Relaxed crystal structures

La2NiOsI (P-6m2), relaxed in r2SCAN:
{"group": "P-6m2", "cell": {"a": 4.195, "c": 8.959}, "sites": [["La", "2g", 0, 0, 0.2104], ["Ni", "1c", "1/3", "2/3", 0], ["Os", "1e", "2/3", "1/3", 0], ["I", "1d", "1/3", "2/3", 0.5]]}

La5NiPb3 (P63/mcm), relaxed in r2SCAN:
{"group": "P6_3/mcm", "cell": {"a": 9.609, "c": 7.251}, "sites": [["La", "4d", "1/3", "2/3", 0], ["La", "6g", 0.237, 0, 0.25], ["Pb", "6g", 0.5983, 0, 0.25], ["Ni", "2b", 0, 0, 0]]}

La2NiSb2 (P63/mmc), relaxed in r2SCAN:
{"group": "P6_3/mmc", "cell": {"a": 4.494, "c": 16.103}, "sites": [["La", "4f", "1/3", "2/3", 0.1211], ["Sb", "2a", 0, 0, 0], ["Ni", "2b", 0, 0, 0.25], ["Sb", "2d", "1/3", "2/3", 0.75]]}

La4NiPtSb4 (P-6m2), relaxed in r2SCAN:
{"group": "P-6m2", "cell": {"a": 4.56, "c": 16.015}, "sites": [["Ni", "1a", 0, 0, 0], ["Sb", "1e", "2/3", "1/3", 0], ["La", "2h", "1/3", "2/3", 0.1278], ["Sb", "2g", 0, 0, 0.2479], ["La", "2i", "2/3", "1/3", 0.369], ["Pt", "1b", 0, 0, 0.5], ["Sb", "1d", "1/3", "2/3", 0.5]]}

LaNiSn (Pnma), relaxed in r2SCAN:
{"group": "Pnma", "cell": {"a": 7.856, "b": 4.746, "c": 7.218}, "sites": [["La", "4c", 0.9645, 0.25, 0.6859], ["Ni", "4c", 0.1706, 0.25, 0.074], ["Sn", "4c", 0.8218, 0.25, 0.1044]]}

La2NiSnTe (P63/mmc), relaxed in r2SCAN:
{"group": "P6_3/mmc", "cell": {"a": 4.515, "c": 16.215}, "sites": [["La", "4f", "1/3", "2/3", 0.1296], ["Te", "2a", 0, 0, 0], ["Ni", "2b", 0, 0, 0.25], ["Sn", "2d", "1/3", "2/3", 0.75]]}

La4NiSb2As2 (P63/mmc), relaxed in r2SCAN:
{"group": "P6_3/mmc", "cell": {"a": 4.439, "c": 30.494}, "sites": [["Sb", "2a", 0, 0, 0], ["La", "4f", "1/3", "2/3", 0.0646], ["As", "4f", "2/3", "1/3", 0.1229], ["La", "4e", 0, 0, 0.18], ["Ni", "2d", "2/3", "1/3", 0.25], ["Sb", "2c", "1/3", "2/3", 0.25]]}

La9Ni2Sb3As6 (P-3m1), relaxed in r2SCAN:
{"group": "P-3m1", "cell": {"a": 4.411, "c": 33.823}, "sites": [["Sb", "1a", 0, 0, 0], ["La", "2d", "1/3", "2/3", 0.0587], ["As", "2d", "2/3", "1/3", 0.1113], ["La", "2c", 0, 0, 0.1634], ["As", "2d", "1/3", "2/3", 0.2168], ["La", "2d", "2/3", "1/3", 0.2683], ["Ni", "2d", "1/3", "2/3", 0.3325], ["Sb", "2c", 0, 0, 0.3319], ["La", "2d", "2/3", "1/3", 0.3955], ["As", "2d", "1/3", "2/3", 0.4472], ["La", "1b", 0, 0, 0.5]]}

La9Ni2Sb3As6 (R-3m), no spin, relaxed in r2SCAN:
{"group": "R-3m", "cell": {"a": 4.413, "c": 101.345}, "sites": [["Sb", "3a", 0, 0, 0], ["La", "6c", 0, 0, 0.3529], ["As", "6c", 0, 0, 0.7038], ["La", "6c", 0, 0, 0.0546], ["As", "6c", 0, 0, 0.4056], ["La", "6c", 0, 0, 0.7562], ["As", "6c", 0, 0, 0.1075], ["La", "6c", 0, 0, 0.4578], ["Ni", "6c", 0, 0, 0.1458], ["Sb", "6c", 0, 0, 0.8124], ["La", "3b", 0, 0, 0.5]]}

La4NiPtSb4 (P21/m), no spin, relaxed in r2SCAN:
{"group": "P2_1/m", "cell": {"a": 7.867, "b": 4.538, "c": 16.309, "beta": 99.19}, "sites": [["La", "2e", 0.7565, 0.25, 0.0054], ["Ni", "2e", 0.4669, 0.25, 0.1323], ["Pt", "2e", 0.9574, 0.75, 0.1311], ["Sb", "2e", 0.1441, 0.25, 0.131], ["Sb", "2e", 0.6126, 0.75, 0.1292], ["La", "2e", 0.8366, 0.25, 0.2571], ["La", "2e", 0.3374, 0.75, 0.263], ["Sb", "2e", 0.5458, 0.25, 0.3802], ["Sb", "2e", 0.0412, 0.75, 0.3795], ["La", "2e", 0.2493, 0.25, 0.4995]]}

La4NiPtSb4 (P21/m), relaxed in r2SCAN:
{"group": "P2_1/m", "cell": {"a": 7.868, "b": 4.537, "c": 16.308, "beta": 99.19}, "sites": [["La", "2e", 0.7564, 0.25, 0.0054], ["Ni", "2e", 0.4665, 0.25, 0.1327], ["Pt", "2e", 0.9569, 0.75, 0.1313], ["Sb", "2e", 0.1438, 0.25, 0.1309], ["Sb", "2e", 0.6122, 0.75, 0.1292], ["La", "2e", 0.8366, 0.25, 0.2571], ["La", "2e", 0.3371, 0.75, 0.2631], ["Sb", "2e", 0.5457, 0.25, 0.3801], ["Sb", "2e", 0.0412, 0.75, 0.3796], ["La", "2e", 0.2495, 0.25, 0.4995]]}
